Relaxed crystal structures

PrMgNi4H4 (Pmn21), relaxed in r2SCAN:
{"group": "Pmn2_1", "cell": {"a": 5.075, "b": 5.428, "c": 7.371}, "sites": [["Pr", "2a", 0, 0.2062, 0], ["Mg", "2a", 0, 0.6884, 0.2232], ["Ni", "2a", 0, 0.0525, 0.6209], ["Ni", "2a", 0, 0.5062, 0.6038], ["Ni", "4b", 0.241, 0.273, 0.3807], ["H", "2a", 0, 0.5721, 0.8201], ["H", "2a", 0, 0.7787, 0.5112], ["H", "4b", 0.2529, 0.0146, 0.2554]]}

MgNi7 (Fm-3m), relaxed in r2SCAN:
{"group": "Fm-3m", "cell": {"a": 7.069}, "sites": [["Mg", "4a", 0, 0, 0], ["Ni", "4b", 0.5, 0.5, 0.5], ["Ni", "24d", 0, 0.25, 0.25]]}

MgNi5 (F-43m), relaxed in r2SCAN:
{"group": "F-43m", "cell": {"a": 6.585}, "sites": [["Mg", "4a", 0, 0, 0], ["Ni", "4c", 0.25, 0.25, 0.25], ["Ni", "16e", 0.6244, 0.6244, 0.6244]]}

MgNi3 (I4/mmm), relaxed in r2SCAN:
{"group": "I4/mmm", "cell": {"a": 3.657, "c": 7.061}, "sites": [["Mg", "2a", 0, 0, 0], ["Ni", "2b", 0, 0, 0.5], ["Ni", "4d", 0, 0.5, 0.25]]}

MgNi6 (R-3), relaxed in r2SCAN:
{"group": "R-3", "cell": {"a": 6.644, "c": 6.189}, "sites": [["Mg", "3a", 0, 0, 0], ["Ni", "18f", 0.1365, 0.4308, 0.0115]]}

Ni4H (P-43m), relaxed in r2SCAN:
{"group": "P-43m", "cell": {"a": 3.568}, "sites": [["H", "1a", 0, 0, 0], ["Ni", "4e", 0.2608, 0.2608, 0.2608]]}

MgNi8 (P4/mmm), relaxed in r2SCAN:
{"group": "P4/mmm", "cell": {"a": 3.529, "c": 31.895}, "sites": [["Mg", "2g", 0, 0, 0.058], ["Mg", "2g", 0, 0, 0.1737], ["Ni", "2f", 0, 0.5, 0], ["Ni", "2h", 0.5, 0.5, 0.058], ["Ni", "4i", 0, 0.5, 0.116], ["Ni", "2h", 0.5, 0.5, 0.1742], ["Ni", "4i", 0, 0.5, 0.2325], ["Ni", "2g", 0, 0, 0.2857], ["Ni", "2h", 0.5, 0.5, 0.2855], ["Ni", "4i", 0, 0.5, 0.3391], ["Ni", "2g", 0, 0, 0.3927], ["Ni", "2h", 0.5, 0.5, 0.3929], ["Ni", "4i", 0, 0.5, 0.4464], ["Ni", "1b", 0, 0, 0.5], ["Ni", "1d", 0.5, 0.5, 0.5]]}

MgNi8 (Cmmm), relaxed in r2SCAN:
{"group": "Cmmm", "cell": {"a": 3.532, "b": 31.906, "c": 3.528}, "sites": [["Mg", "4i", 0, 0.0577, 0], ["Ni", "2b", 0.5, 0, 0], ["Ni", "2d", 0, 0, 0.5], ["Ni", "4j", 0, 0.4419, 0.5], ["Ni", "4j", 0, 0.1165, 0.5], ["Ni", "4i", 0, 0.3834, 0], ["Ni", "4i", 0, 0.1697, 0], ["Ni", "4j", 0, 0.3305, 0.5], ["Ni", "4j", 0, 0.223, 0.5], ["Ni", "4i", 0, 0.2768, 0]]}
